Relaxed crystal structures

Ti3P (I-4), relaxed in r2SCAN:
{"group": "I-4", "cell": {"a": 9.967, "c": 4.945}, "sites": [["Ti", "8g", 0.0816, 0.109, 0.2306], ["Ti", "8g", 0.3612, 0.0284, 0.9776], ["Ti", "8g", 0.1806, 0.2169, 0.7503], ["P", "8g", 0.2921, 0.0408, 0.4725]]}

La8TiP (C2), relaxed in r2SCAN:
{"group": "C2", "cell": {"a": 6.487, "b": 10.586, "c": 9.506, "beta": 91.07}, "sites": [["La", "2a", 0, 0, 0], ["La", "2a", 0, 0.3444, 0], ["La", "4c", 0.1893, 0.4741, 0.295], ["La", "4c", 0.2257, 0.6459, 0.7119], ["La", "4c", 0.234, 0.8074, 0.3719], ["Ti", "2a", 0, 0.6755, 0], ["P", "2b", 0, 0.0494, 0.5]]}

La9P (P-31m), no spin, relaxed in r2SCAN:
{"group": "P-31m", "cell": {"a": 6.675, "c": 9.468}, "sites": [["La", "6k", 0.3457, 0, 0.3176], ["La", "1a", 0, 0, 0], ["La", "2c", "1/3", "2/3", 0], ["P", "1b", 0, 0, 0.5]]}

Hf7Ti2P (P-6m2), relaxed in r2SCAN:
{"group": "P-6m2", "cell": {"a": 3.211, "c": 23.113}, "sites": [["P", "1a", 0, 0, 0], ["Ti", "2h", "1/3", "2/3", 0.0702], ["Hf", "2i", "2/3", "1/3", 0.1725], ["Hf", "2h", "1/3", "2/3", 0.2824], ["Hf", "2i", "2/3", "1/3", 0.3908], ["Hf", "1d", "1/3", "2/3", 0.5]]}

Hf7Ti2P (Cmcm), no spin, relaxed in r2SCAN:
{"group": "Cmcm", "cell": {"a": 3.291, "b": 10.376, "c": 23.608}, "sites": [["P", "4c", 0, 0.5753, 0.25], ["Hf", "4c", 0, 0.2828, 0.25], ["Ti", "8f", 0, 0.9778, 0.1825], ["Hf", "8f", 0, 0.6984, 0.1423], ["Hf", "8f", 0, 0.413, 0.0817], ["Hf", "8f", 0, 0.141, 0.0309]]}

Ti5Nb4P (Cmcm), relaxed in r2SCAN:
{"group": "Cmcm", "cell": {"a": 3.351, "b": 9.904, "c": 20.372}, "sites": [["P", "4c", 0, 0.6579, 0.25], ["Ti", "4c", 0, 0.3536, 0.25], ["Ti", "8f", 0, 0.052, 0.175], ["Ti", "8f", 0, 0.769, 0.134], ["Nb", "8f", 0, 0.4608, 0.077], ["Nb", "8f", 0, 0.1538, 0.027]]}
